Relaxed structures from a DFT study of these cases:
- a 2-atom Al cluster on α-cristobalite SiO2(101) with 4.9 single silanols per nm²
- a single Al adatom on α-cristobalite SiO2(101) with 4.9 single silanols per nm²
- a 3-atom Al cluster on α-cristobalite SiO2(101) with 4.9 single silanols per nm²
- a 4-atom Al cluster on α-cristobalite SiO2(101) with 4.9 single silanols per nm²
- a 5-atom Al cluster on α-cristobalite SiO2(101) with 4.9 single silanols per nm²
- a 6-atom Al cluster on α-cristobalite SiO2(101) with 4.9 single silanols per nm²

They can include metastable forms and reference structures, such as a clean host or a free molecule. Learned potentials proposed many of the starting structures, and made any amorphous part.

A slab (Al3H16O64Si32, net moment 1 μB), relaxed in r2SCAN+rVV10 with the first 40 atoms held:
115
Lattice="12.8567 0 0 -2.0524 12.6918 0 0 0 26.8" pbc="T T F"
H 7.08 2.814 2
H 3.353 5.987 2
H -0.375 9.16 2
H 8.755 12.333 2
H 1.73 0.184 2.474
H 10.859 3.357 2.474
H 7.132 6.53 2.474
H 3.405 9.703 2.474
O 5.86 1.102 3.332
O 2.133 4.275 3.332
O 11.262 7.448 3.332
O 7.535 10.621 3.332
Si 6.589 2.542 3.355
Si 2.862 5.715 3.355
Si -0.866 8.888 3.355
Si 8.264 12.061 3.355
Si 2.254 0.294 3.843
O 9.267 0.518 3.774
Si 11.383 3.467 3.843
O 5.539 3.691 3.774
Si 7.656 6.64 3.843
O 1.812 6.864 3.774
Si 3.929 9.813 3.843
O 10.941 10.037 3.774
O 0 2.816 3.898
O 9.129 5.989 3.898
O 5.402 9.162 3.898
O 1.675 12.335 3.898
Si 5.232 0.017 4.345
O 2.383 1.84 4.29
Si 1.505 3.19 4.345
O 11.512 5.013 4.29
Si 10.634 6.363 4.345
O 7.785 8.186 4.29
Si 6.907 9.536 4.345
O 4.058 11.359 4.29
O 7.806 2.578 4.414
O 4.078 5.75 4.414
O 0.351 8.923 4.414
O 9.48 12.096 4.414
Si 9.106 1.718 4.847
Si 5.382 4.893 4.845
Si 10.781 11.239 4.848
O 10.403 2.68 4.867
O 6.682 5.851 4.865
Si 1.647 8.062 4.857
O 2.952 9.016 4.864
O -0.775 12.196 4.863
O 5.219 0.657 5.831
O 1.539 3.842 5.819
O 10.628 7.023 5.817
O 6.935 10.161 5.833
O 8.919 1.131 6.342
O 5.244 4.282 6.335
O 1.433 7.474 6.347
O 10.591 10.659 6.339
O 0.066 2.195 7.226
Si 4.606 0.438 7.311
Si 0.87 3.599 7.262
O 9.205 5.424 7.316
Si 9.994 6.852 7.282
O 5.412 8.609 7.309
Si 6.275 9.977 7.293
O 1.818 11.691 7.346
O -0.153 4.809 7.586
O 8.987 8.048 7.64
O 5.309 11.235 7.594
O 3.575 1.634 7.672
Si 9.437 1.343 7.86
Si 5.689 4.569 7.862
Si 1.953 7.664 7.873
Si -1.741 10.888 7.855
O 3.421 7.02 8.047
O 10.904 0.73 8.089
O 5.836 6.143 8.147
O -0.285 10.232 8.056
O 9.571 2.935 8.172
O 7.16 3.949 8.199
O 2.085 9.225 8.247
O -1.591 12.462 8.195
Si 12.45 1.117 8.345
Si 8.718 4.276 8.319
O 5.81 0.517 8.389
O 2.02 3.603 8.394
O 11.188 6.843 8.364
Si 4.941 7.477 8.368
O 7.43 9.979 8.425
Si 1.247 10.6 8.409
Si -0.386 5.935 8.725
Si 3.373 2.797 8.786
O 4.624 3.827 8.81
Si 8.786 9.176 8.807
O 10.05 10.178 8.83
Si 5.059 12.329 8.762
O 8.39 0.635 8.86
O 0.919 6.875 8.852
O -0.214 1.777 9.822
O 5.167 8.09 9.849
O 9.029 4.842 9.895
O 1.332 11.171 9.917
H 9.989 4.959 10.097
O 11.989 5.197 10.109
O 4.714 11.614 10.176
H 0.619 1.592 10.272
O 3.164 2.145 10.252
O 8.71 8.521 10.276
H 2.197 11.382 10.283
H -0.396 4.401 10.381
H 5.162 10.793 10.404
H 5.406 7.454 10.558
H 7.886 8.143 10.62
H 3.666 2.544 10.981
Al 7.78 5.38 11.284
Al 5.433 4.611 12.062
Al 6.651 6.555 13.068

A slab (Al3H16O64Si32, net moment 1 μB), relaxed in r2SCAN+rVV10 with the first 40 atoms held:
115
Lattice="12.8567 0 0 -2.0524 12.6918 0 0 0 26.8" pbc="T T F"
H 7.08 2.814 2
H 3.353 5.987 2
H -0.375 9.16 2
H 8.755 12.333 2
H 1.73 0.184 2.474
H 10.859 3.357 2.474
H 7.132 6.53 2.474
H 3.405 9.703 2.474
O 5.86 1.102 3.332
O 2.133 4.275 3.332
O 11.262 7.448 3.332
O 7.535 10.621 3.332
Si 6.589 2.542 3.355
Si 2.862 5.715 3.355
Si -0.866 8.888 3.355
Si 8.264 12.061 3.355
Si 2.254 0.294 3.843
O 9.267 0.518 3.774
Si 11.383 3.467 3.843
O 5.539 3.691 3.774
Si 7.656 6.64 3.843
O 1.812 6.864 3.774
Si 3.929 9.813 3.843
O 10.941 10.037 3.774
O 0 2.816 3.898
O 9.129 5.989 3.898
O 5.402 9.162 3.898
O 1.675 12.335 3.898
Si 5.232 0.017 4.345
O 2.383 1.84 4.29
Si 1.505 3.19 4.345
O 11.512 5.013 4.29
Si 10.634 6.363 4.345
O 7.785 8.186 4.29
Si 6.907 9.536 4.345
O 4.058 11.359 4.29
O 7.806 2.578 4.414
O 4.078 5.75 4.414
O 0.351 8.923 4.414
O 9.48 12.096 4.414
Si 9.109 1.721 4.847
Si 5.378 4.891 4.848
O 10.406 2.68 4.861
O 6.675 5.854 4.865
Si 1.653 8.065 4.85
O 2.954 9.021 4.865
Si 10.776 11.236 4.855
O -0.775 12.189 4.864
O 5.254 0.637 5.835
O 1.518 3.835 5.825
O 10.657 7.023 5.815
O 6.885 10.188 5.821
O 8.941 1.139 6.339
O 5.197 4.302 6.342
O 1.503 7.463 6.345
O 10.552 10.658 6.347
O 9.151 5.403 7.222
Si 4.585 0.447 7.29
O 0.103 2.177 7.277
Si 0.862 3.606 7.279
Si 9.967 6.799 7.25
O 5.435 8.617 7.339
Si 6.24 10.036 7.285
O 1.685 11.761 7.303
O 3.605 1.7 7.581
O -0.16 4.814 7.611
O 8.961 8.02 7.572
O 5.247 11.248 7.638
Si 9.43 1.406 7.861
Si 5.684 4.527 7.868
Si 1.923 7.726 7.885
Si 11.062 10.855 7.875
O 10.884 0.768 8.13
O 7.151 3.929 8.137
O -0.332 10.211 8.057
O 9.572 2.985 8.168
O 5.804 6.121 8.173
O 3.399 7.123 8.225
O 2.056 9.297 8.195
O -1.66 12.419 8.243
Si 4.955 7.463 8.342
O 5.729 0.466 8.431
Si 12.435 1.115 8.393
O 2.032 3.656 8.399
Si 8.7 4.326 8.353
O 11.121 6.797 8.382
O 7.432 10.03 8.37
Si 1.191 10.654 8.383
Si 3.356 2.794 8.749
Si -0.409 5.947 8.745
Si 8.722 9.133 8.725
O 8.346 0.709 8.819
O 4.621 3.808 8.845
O 0.864 6.946 8.819
Si 5.048 12.375 8.809
O 10.022 10.081 8.855
O 8.928 4.98 9.824
O -0.2 1.75 9.871
O 5.281 8.015 9.915
O 1.406 11.298 9.85
H 6.242 8.126 10.109
O 8.249 8.385 10.104
H 0.697 1.702 10.225
O 3.016 2.066 10.161
H 9.825 4.92 10.181
O -0.78 5.27 10.174
O 5.01 11.737 10.281
H 3.496 1.264 10.392
H 8.738 7.608 10.396
H -0.216 4.578 10.53
H 1.706 10.693 10.567
H 4.23 11.287 10.648
Al 4.069 8.626 11.329
Al 1.679 8.066 12.135
Al 3.055 9.949 13.071

A slab (Al3H16O64Si32, net moment 1 μB), relaxed in r2SCAN+rVV10 with the first 40 atoms held:
115
Lattice="12.8567 0 0 -2.0524 12.6918 0 0 0 26.8" pbc="T T F"
H 7.08 2.814 2
H 3.353 5.987 2
H -0.375 9.16 2
H 8.755 12.333 2
H 1.73 0.184 2.474
H 10.859 3.357 2.474
H 7.132 6.53 2.474
H 3.405 9.703 2.474
O 5.86 1.102 3.332
O 2.133 4.275 3.332
O 11.262 7.448 3.332
O 7.535 10.621 3.332
Si 6.589 2.542 3.355
Si 2.862 5.715 3.355
Si -0.866 8.888 3.355
Si 8.264 12.061 3.355
Si 2.254 0.294 3.843
O 9.267 0.518 3.774
Si 11.383 3.467 3.843
O 5.539 3.691 3.774
Si 7.656 6.64 3.843
O 1.812 6.864 3.774
Si 3.929 9.813 3.843
O 10.941 10.037 3.774
O 0 2.816 3.898
O 9.129 5.989 3.898
O 5.402 9.162 3.898
O 1.675 12.335 3.898
Si 5.232 0.017 4.345
O 2.383 1.84 4.29
Si 1.505 3.19 4.345
O 11.512 5.013 4.29
Si 10.634 6.363 4.345
O 7.785 8.186 4.29
Si 6.907 9.536 4.345
O 4.058 11.359 4.29
O 7.806 2.578 4.414
O 4.078 5.75 4.414
O 0.351 8.923 4.414
O 9.48 12.096 4.414
Si 9.099 1.718 4.85
Si 1.651 8.062 4.848
O 10.407 2.668 4.864
Si 5.38 4.893 4.852
O 6.679 5.852 4.86
O 2.949 9.024 4.863
Si 10.783 11.24 4.858
O -0.773 12.195 4.861
O 5.228 0.664 5.82
O 1.536 3.82 5.828
O 10.646 7.003 5.825
O 6.934 10.188 5.817
O 8.845 1.143 6.337
O 1.463 7.46 6.336
O 5.21 4.326 6.352
O 10.64 10.686 6.374
O 0.021 2.221 7.249
O 5.438 8.553 7.217
Si 6.244 9.956 7.249
Si 4.565 0.494 7.274
Si 0.86 3.607 7.274
O 9.207 5.354 7.271
Si 9.986 6.774 7.277
O 1.709 11.77 7.309
O 3.577 1.714 7.601
O -0.138 4.843 7.571
O 8.978 7.993 7.608
O 5.23 11.172 7.565
Si 9.356 1.34 7.859
Si 5.673 4.571 7.886
Si 1.932 7.694 7.866
Si 11.049 10.93 7.926
O 10.823 0.699 8.007
O 3.407 7.113 8.14
O 9.494 2.902 8.237
O 7.136 3.949 8.16
O 5.806 6.146 8.222
O 2.034 9.282 8.159
O -0.333 10.344 8.268
O -1.712 12.498 8.29
O 5.75 0.489 8.37
Si 12.329 1.169 8.351
O 2 3.617 8.417
Si 8.69 4.295 8.395
O 11.154 6.806 8.396
Si 4.954 7.504 8.362
O 7.394 9.965 8.384
Si 1.234 10.653 8.367
Si -0.383 5.934 8.742
Si 8.724 9.118 8.747
Si 4.99 12.284 8.717
O 8.334 0.553 8.845
Si 3.355 2.804 8.798
O 4.596 3.843 8.834
O 0.879 6.948 8.836
O 9.984 10.13 8.839
O 12.444 1.938 9.778
O 5.181 8.196 9.82
O 8.943 4.936 9.867
O 1.637 11.21 9.892
H 2.607 11.31 10.032
O -0.723 5.183 10.143
O 4.547 11.525 10.099
O 3.203 2.074 10.206
H 9.855 4.907 10.187
H 6.08 8.138 10.172
O 8.361 8.42 10.171
H -0.36 4.299 10.273
H 4.959 10.676 10.302
H 8.839 7.627 10.43
H -0.161 1.439 10.579
H -0.658 12.218 10.921
Al 2.447 1.129 11.415
Al 0.68 11.104 11.799
Al -1.282 12.508 12.668

A slab (Al3H16O64Si32, net moment 1 μB), relaxed in PBEsol with the first 40 atoms held:
115
Lattice="12.8567 0 0 -2.0524 12.6918 0 0 0 26.8" pbc="T T F"
H 7.08 2.814 2
H 3.353 5.987 2
H -0.375 9.16 2
H 8.755 12.333 2
H 1.73 0.184 2.474
H 10.859 3.357 2.474
H 7.132 6.53 2.474
H 3.405 9.703 2.474
O 5.86 1.102 3.332
O 2.133 4.275 3.332
O 11.262 7.448 3.332
O 7.535 10.621 3.332
Si 6.589 2.542 3.355
Si 2.862 5.715 3.355
Si -0.866 8.888 3.355
Si 8.264 12.061 3.355
Si 2.254 0.294 3.843
O 9.267 0.518 3.774
Si 11.383 3.467 3.843
O 5.539 3.691 3.774
Si 7.656 6.64 3.843
O 1.812 6.864 3.774
Si 3.929 9.813 3.843
O 10.941 10.037 3.774
O 0 2.816 3.898
O 9.129 5.989 3.898
O 5.402 9.162 3.898
O 1.675 12.335 3.898
Si 5.232 0.017 4.345
O 2.383 1.84 4.29
Si 1.505 3.19 4.345
O 11.512 5.013 4.29
Si 10.634 6.363 4.345
O 7.785 8.186 4.29
Si 6.907 9.536 4.345
O 4.058 11.359 4.29
O 7.806 2.578 4.414
O 4.078 5.75 4.414
O 0.351 8.923 4.414
O 9.48 12.096 4.414
Si 9.102 1.714 4.863
O 10.411 2.673 4.883
Si 5.383 4.89 4.865
O 6.687 5.851 4.883
Si 1.653 8.067 4.865
O 2.964 9.017 4.881
Si 10.784 11.239 4.87
O -0.767 12.198 4.878
O 5.295 0.684 5.817
O 1.491 3.821 5.841
O 10.634 6.995 5.84
O 6.932 10.139 5.848
O 8.864 1.115 6.35
O 5.212 4.31 6.374
O 1.446 7.534 6.388
O 10.627 10.689 6.39
O 1.891 11.597 7.185
Si 4.663 0.359 7.264
O 0.086 2.146 7.339
Si 0.903 3.54 7.323
Si 10.031 6.771 7.325
Si 6.349 9.894 7.336
O 9.299 5.322 7.371
O 5.62 8.448 7.41
O 3.574 1.496 7.643
O -0.085 4.761 7.748
O 9.007 7.96 7.708
O 5.279 11.068 7.668
Si 9.423 1.264 7.87
Si 5.734 4.458 7.909
Si 2.015 7.707 7.905
Si -1.71 10.895 7.925
O 10.886 0.593 7.993
O 3.473 7.029 8.034
O 7.218 3.841 8.117
O -0.219 10.289 8.129
O 9.588 2.827 8.27
O 5.825 0.427 8.392
Si 12.367 1.086 8.444
O 2.13 3.524 8.378
Si 8.765 4.209 8.42
O 5.823 6 8.381
O 11.254 6.82 8.393
O 2.153 9.254 8.372
O 7.537 10.003 8.43
Si 1.329 10.651 8.39
O -1.604 12.451 8.359
Si 4.993 7.391 8.471
Si 3.428 2.659 8.767
Si -0.292 5.974 8.793
Si 5.06 12.217 8.796
O 8.405 0.502 8.885
O 4.742 3.59 8.859
O 0.996 6.929 8.908
Si 8.841 9.121 8.853
O 10.151 10.068 8.896
O 1.558 11.459 9.807
O 12.275 1.714 9.929
O 9.069 4.839 9.91
O 5.144 8.049 9.962
H 3.288 0.844 10.162
O 3.219 1.834 10.216
H 2.473 11.387 10.162
O 4.633 11.546 10.227
O -0.628 5.387 10.333
O 8.643 8.507 10.34
H 0.153 2.197 10.382
H 11.261 5.258 10.478
H 7.752 8.171 10.541
H 5.055 10.702 10.467
H 8.693 4.37 10.672
H 4.724 7.499 10.678
Al 0.761 4.709 11.701
Al 2.535 2.978 11.811
Al 3.187 5.442 11.774

A slab (Al3H16O64Si32, net moment 1 μB), relaxed in rev-vdW-DF2 with the first 40 atoms held:
115
Lattice="12.8567 0 0 -2.0524 12.6918 0 0 0 26.8" pbc="T T F"
H 7.08 2.814 2
H 3.353 5.987 2
H -0.375 9.16 2
H 8.755 12.333 2
H 1.73 0.184 2.474
H 10.859 3.357 2.474
H 7.132 6.53 2.474
H 3.405 9.703 2.474
O 5.86 1.102 3.332
O 2.133 4.275 3.332
O 11.262 7.448 3.332
O 7.535 10.621 3.332
Si 6.589 2.542 3.355
Si 2.862 5.715 3.355
Si -0.866 8.888 3.355
Si 8.264 12.061 3.355
Si 2.254 0.294 3.843
O 9.267 0.518 3.774
Si 11.383 3.467 3.843
O 5.539 3.691 3.774
Si 7.656 6.64 3.843
O 1.812 6.864 3.774
Si 3.929 9.813 3.843
O 10.941 10.037 3.774
O 0 2.816 3.898
O 9.129 5.989 3.898
O 5.402 9.162 3.898
O 1.675 12.335 3.898
Si 5.232 0.017 4.345
O 2.383 1.84 4.29
Si 1.505 3.19 4.345
O 11.512 5.013 4.29
Si 10.634 6.363 4.345
O 7.785 8.186 4.29
Si 6.907 9.536 4.345
O 4.058 11.359 4.29
O 7.806 2.578 4.414
O 4.078 5.75 4.414
O 0.351 8.923 4.414
O 9.48 12.096 4.414
Si 9.101 1.711 4.868
O 10.412 2.672 4.893
Si 5.381 4.888 4.869
O 6.689 5.849 4.893
Si 1.651 8.064 4.87
O 2.965 9.018 4.891
Si 10.782 11.235 4.875
O -0.766 12.198 4.888
O 5.292 0.686 5.822
O 1.501 3.825 5.845
O 10.633 7.005 5.841
O 6.939 10.166 5.842
O 8.852 1.099 6.351
O 5.189 4.291 6.371
O 1.44 7.501 6.383
O 10.613 10.66 6.386
O 1.878 11.609 7.205
Si 4.654 0.372 7.272
Si 0.896 3.556 7.326
Si 10.028 6.781 7.329
Si 6.34 9.913 7.327
O 0.103 2.145 7.352
O 9.303 5.323 7.375
O 5.615 8.459 7.367
O 3.567 1.524 7.641
O -0.111 4.771 7.734
O 8.987 7.962 7.709
O 5.265 11.086 7.665
Si 9.436 1.254 7.864
Si 5.745 4.453 7.895
Si 2.037 7.676 7.892
Si -1.7 10.862 7.916
O 10.899 0.565 7.962
O 3.498 6.989 8
O 7.223 3.801 8.072
O -0.214 10.227 8.094
O 9.618 2.823 8.248
O 5.876 6.006 8.337
O 2.19 9.233 8.332
O -1.568 12.428 8.326
O 5.814 0.442 8.409
Si 12.382 1.05 8.427
O 2.114 3.565 8.405
Si 8.765 4.192 8.408
O 11.254 6.845 8.403
Si 5.019 7.387 8.437
O 7.523 10.011 8.435
Si 1.331 10.612 8.382
Si 3.421 2.688 8.766
Si -0.297 5.982 8.797
Si 5.057 12.231 8.807
O 8.412 0.51 8.892
O 4.732 3.629 8.873
O 1.022 6.903 8.911
Si 8.828 9.125 8.86
O 10.148 10.065 8.903
O 1.519 11.382 9.827
O 12.266 1.648 9.928
O 9.014 4.822 9.91
O 5.163 8.056 9.925
H 3.274 0.918 10.217
O 3.191 1.9 10.231
H 2.408 11.296 10.229
O 4.647 11.559 10.246
O -0.591 5.371 10.334
O 8.636 8.502 10.347
H 0.137 2.091 10.415
H 11.309 5.245 10.52
H 5.113 10.751 10.524
H 7.754 8.154 10.564
H 8.634 4.347 10.666
H 4.745 7.513 10.653
Al 3.238 5.541 11.655
Al 0.766 4.743 11.857
Al 2.604 3.019 11.956

A slab (Al3H16O64Si32, net moment 1 μB), relaxed in PBEsol with the first 40 atoms held:
115
Lattice="12.8567 0 0 -2.0524 12.6918 0 0 0 26.8" pbc="T T F"
H 7.08 2.814 2
H 3.353 5.987 2
H -0.375 9.16 2
H 8.755 12.333 2
H 1.73 0.184 2.474
H 10.859 3.357 2.474
H 7.132 6.53 2.474
H 3.405 9.703 2.474
O 5.86 1.102 3.332
O 2.133 4.275 3.332
O 11.262 7.448 3.332
O 7.535 10.621 3.332
Si 6.589 2.542 3.355
Si 2.862 5.715 3.355
Si -0.866 8.888 3.355
Si 8.264 12.061 3.355
Si 2.254 0.294 3.843
O 9.267 0.518 3.774
Si 11.383 3.467 3.843
O 5.539 3.691 3.774
Si 7.656 6.64 3.843
O 1.812 6.864 3.774
Si 3.929 9.813 3.843
O 10.941 10.037 3.774
O 0 2.816 3.898
O 9.129 5.989 3.898
O 5.402 9.162 3.898
O 1.675 12.335 3.898
Si 5.232 0.017 4.345
O 2.383 1.84 4.29
Si 1.505 3.19 4.345
O 11.512 5.013 4.29
Si 10.634 6.363 4.345
O 7.785 8.186 4.29
Si 6.907 9.536 4.345
O 4.058 11.359 4.29
O 7.806 2.578 4.414
O 4.078 5.75 4.414
O 0.351 8.923 4.414
O 9.48 12.096 4.414
Si 9.108 1.716 4.861
O 10.409 2.681 4.882
Si 5.385 4.893 4.859
O 6.688 5.854 4.88
Si 1.648 8.059 4.871
O 2.957 9.016 4.88
Si 10.786 11.239 4.864
O -0.768 12.2 4.878
O 5.205 0.647 5.846
O 1.549 3.844 5.824
O 10.621 7.029 5.823
O 6.941 10.145 5.847
O 8.922 1.133 6.366
O 5.258 4.293 6.363
O 1.418 7.47 6.368
O 10.609 10.683 6.374
O 0.067 2.179 7.224
Si 4.603 0.428 7.34
Si 0.87 3.589 7.265
O 9.2 5.423 7.334
Si 9.985 6.858 7.295
O 5.371 8.613 7.328
Si 6.265 9.966 7.308
O 1.812 11.676 7.388
O -0.175 4.793 7.576
O 5.306 11.244 7.585
O 3.571 1.629 7.717
O 8.973 8.055 7.664
Si 9.426 1.346 7.897
Si 5.693 4.591 7.9
Si 1.93 7.644 7.909
Si -1.749 10.91 7.91
O 3.402 6.995 8.083
O 10.899 0.737 8.152
O 9.567 2.94 8.218
O 5.84 6.168 8.197
O -0.298 10.246 8.155
O 7.16 3.967 8.276
O 2.063 9.203 8.304
O -1.59 12.483 8.282
O 5.814 0.524 8.419
Si 12.446 1.146 8.392
O 2.012 3.613 8.413
Si 8.727 4.295 8.378
O 11.188 6.865 8.378
Si 4.916 7.492 8.417
O 7.402 9.967 8.466
Si 1.249 10.599 8.483
Si -0.414 5.908 8.731
Si 3.369 2.807 8.823
Si 5.056 12.31 8.785
O 8.386 0.626 8.906
O 4.621 3.846 8.853
O 0.906 6.832 8.897
Si 8.771 9.172 8.851
O 10.022 10.201 8.87
O -0.212 1.874 9.849
O 9.1 4.868 9.94
O 5.118 8.117 9.902
O 1.399 11.167 9.994
H 10.098 4.981 10.097
O 11.894 5.118 10.085
H -0.576 4.233 10.248
O 4.696 11.56 10.187
H 0.664 1.752 10.266
O 3.139 2.195 10.312
O 8.716 8.529 10.332
H 5.08 10.677 10.34
H 2.303 11.353 10.308
H 5.446 7.48 10.602
H 7.907 8.077 10.671
H 3.636 2.655 11.027
Al 7.836 5.463 11.304
Al 5.419 4.711 11.977
Al 6.613 6.67 13.017

A slab (Al3H16O64Si32, net moment 1 μB), relaxed in rev-vdW-DF2 with the first 40 atoms held:
115
Lattice="12.8567 0 0 -2.0524 12.6918 0 0 0 26.8" pbc="T T F"
H 7.08 2.814 2
H 3.353 5.987 2
H -0.375 9.16 2
H 8.755 12.333 2
H 1.73 0.184 2.474
H 10.859 3.357 2.474
H 7.132 6.53 2.474
H 3.405 9.703 2.474
O 5.86 1.102 3.332
O 2.133 4.275 3.332
O 11.262 7.448 3.332
O 7.535 10.621 3.332
Si 6.589 2.542 3.355
Si 2.862 5.715 3.355
Si -0.866 8.888 3.355
Si 8.264 12.061 3.355
Si 2.254 0.294 3.843
O 9.267 0.518 3.774
Si 11.383 3.467 3.843
O 5.539 3.691 3.774
Si 7.656 6.64 3.843
O 1.812 6.864 3.774
Si 3.929 9.813 3.843
O 10.941 10.037 3.774
O 0 2.816 3.898
O 9.129 5.989 3.898
O 5.402 9.162 3.898
O 1.675 12.335 3.898
Si 5.232 0.017 4.345
O 2.383 1.84 4.29
Si 1.505 3.19 4.345
O 11.512 5.013 4.29
Si 10.634 6.363 4.345
O 7.785 8.186 4.29
Si 6.907 9.536 4.345
O 4.058 11.359 4.29
O 7.806 2.578 4.414
O 4.078 5.75 4.414
O 0.351 8.923 4.414
O 9.48 12.096 4.414
Si 9.107 1.713 4.867
O 10.411 2.681 4.892
Si 5.383 4.89 4.864
O 6.69 5.852 4.891
Si 1.648 8.058 4.875
O 2.96 9.017 4.89
Si 10.783 11.235 4.867
O -0.767 12.197 4.889
O 5.217 0.661 5.843
O 1.544 3.848 5.828
O 10.625 7.031 5.828
O 6.941 10.164 5.845
O 8.911 1.116 6.368
O 5.236 4.272 6.362
O 1.419 7.459 6.371
O 10.586 10.651 6.367
O 0.079 2.169 7.241
Si 4.605 0.43 7.333
Si 0.87 3.591 7.276
O 9.216 5.398 7.333
Si 9.989 6.846 7.302
O 5.419 8.582 7.322
Si 6.273 9.967 7.311
O 1.832 11.664 7.37
O -0.18 4.793 7.598
O 5.283 11.22 7.609
O 3.553 1.619 7.703
O 8.959 8.032 7.675
Si 9.448 1.314 7.893
Si 5.704 4.547 7.896
Si 1.962 7.631 7.904
Si -1.728 10.867 7.891
O 10.919 0.677 8.111
O 3.433 6.963 8.055
O -0.271 10.186 8.084
O 9.61 2.911 8.218
O 7.176 3.9 8.228
O 5.876 6.125 8.208
O -1.549 12.444 8.25
O 2.121 9.195 8.296
O 5.813 0.532 8.423
Si 12.465 1.097 8.381
O 2.019 3.621 8.424
Si 8.738 4.254 8.363
O 11.19 6.86 8.395
Si 4.949 7.456 8.403
O 7.423 9.989 8.463
Si 1.264 10.573 8.451
Si 3.365 2.789 8.827
Si -0.397 5.918 8.756
Si 5.051 12.311 8.799
O 8.402 0.607 8.912
O 4.638 3.808 8.866
O 0.93 6.84 8.903
Si 8.777 9.167 8.856
O 10.058 10.163 8.879
O -0.217 1.783 9.863
O 9.052 4.829 9.943
O 5.138 8.089 9.893
O 1.342 11.151 9.968
H 10.03 4.943 10.138
O 11.948 5.159 10.139
O 4.684 11.582 10.215
H 0.631 1.613 10.315
O 3.131 2.137 10.305
O 8.701 8.524 10.342
H 2.223 11.35 10.335
H -0.471 4.318 10.369
H 5.101 10.725 10.414
H 5.411 7.455 10.612
H 7.88 8.096 10.668
H 3.62 2.558 11.045
Al 7.795 5.387 11.369
Al 5.377 4.632 12.077
Al 6.6 6.603 13.119

A slab (Al4H16O64Si32), relaxed in r2SCAN+rVV10 with the first 40 atoms held:
116
Lattice="12.8567 0 0 -2.0524 12.6918 0 0 0 26.8" pbc="T T F"
H 7.08 2.814 2
H 3.353 5.987 2
H -0.375 9.16 2
H 8.755 12.333 2
H 1.73 0.184 2.474
H 10.859 3.357 2.474
H 7.132 6.53 2.474
H 3.405 9.703 2.474
O 5.86 1.102 3.332
O 2.133 4.275 3.332
O 11.262 7.448 3.332
O 7.535 10.621 3.332
Si 6.589 2.542 3.355
Si 2.862 5.715 3.355
Si -0.866 8.888 3.355
Si 8.264 12.061 3.355
Si 2.254 0.294 3.843
O 9.267 0.518 3.774
Si 11.383 3.467 3.843
O 5.539 3.691 3.774
Si 7.656 6.64 3.843
O 1.812 6.864 3.774
Si 3.929 9.813 3.843
O 10.941 10.037 3.774
O 0 2.816 3.898
O 9.129 5.989 3.898
O 5.402 9.162 3.898
O 1.675 12.335 3.898
Si 5.232 0.017 4.345
O 2.383 1.84 4.29
Si 1.505 3.19 4.345
O 11.512 5.013 4.29
Si 10.634 6.363 4.345
O 7.785 8.186 4.29
Si 6.907 9.536 4.345
O 4.058 11.359 4.29
O 7.806 2.578 4.414
O 4.078 5.75 4.414
O 0.351 8.923 4.414
O 9.48 12.096 4.414
Si 10.786 11.244 4.836
Si 9.102 1.719 4.856
O 10.408 2.669 4.864
Si 5.378 4.892 4.854
O 6.679 5.851 4.864
Si 1.646 8.062 4.85
O 2.952 9.017 4.867
O -0.771 12.199 4.864
O 5.224 0.639 5.833
O 1.574 3.832 5.819
O 10.632 7.008 5.829
O 6.938 10.124 5.857
O 1.409 7.479 6.337
O 10.626 10.649 6.319
O 8.881 1.152 6.354
O 5.201 4.317 6.351
O 0.103 2.165 7.196
O 9.261 5.267 7.224
Si 4.639 0.427 7.317
Si 0.908 3.566 7.258
Si 10.018 6.694 7.286
O 5.448 8.495 7.287
Si 6.278 9.882 7.31
O 1.881 11.656 7.402
O -0.128 4.763 7.565
O 3.586 1.589 7.673
O 8.967 7.856 7.716
O 5.302 11.115 7.658
Si -1.729 10.894 7.834
Si 9.433 1.314 7.872
Si 5.696 4.506 7.883
Si 1.932 7.607 7.861
O 10.908 0.675 7.981
O 3.399 6.95 7.993
O 7.172 3.891 8.094
O -0.266 10.247 8.062
O -1.598 12.454 8.199
Si 12.429 1.115 8.307
O 9.55 2.869 8.295
O 5.806 6.071 8.284
O 2.089 9.168 8.275
O 5.862 0.496 8.366
O 2.047 3.566 8.401
Si 8.716 4.25 8.375
O 11.192 6.722 8.39
Si 4.905 7.407 8.353
Si 1.271 10.543 8.391
O 7.421 9.813 8.466
Si 8.827 9.083 8.748
O 10.023 10.135 8.722
Si 3.381 2.738 8.815
O 4.653 3.734 8.835
Si -0.363 5.835 8.756
O 0.919 6.823 8.839
Si 5.072 12.271 8.775
O 8.441 0.508 8.865
O -0.234 1.861 9.739
O 8.896 4.974 9.823
O 5.022 8.132 9.807
O 1.438 11.121 9.958
O -0.7 5.059 10.14
H 9.774 4.927 10.225
H 2.347 11.37 10.207
O 4.615 11.6 10.187
O 3.264 2.108 10.293
H -0.35 4.165 10.25
O 8.9 8.501 10.318
H 8.689 7.562 10.426
H 12.596 1.262 10.521
H 5.116 10.85 10.522
H 2.47 1.628 10.552
H 4.678 7.669 10.575
Al 0.152 10.692 11.519
Al 10.314 9.227 11.695
Al 10.702 11.723 11.689
Al -0.258 8.221 11.752
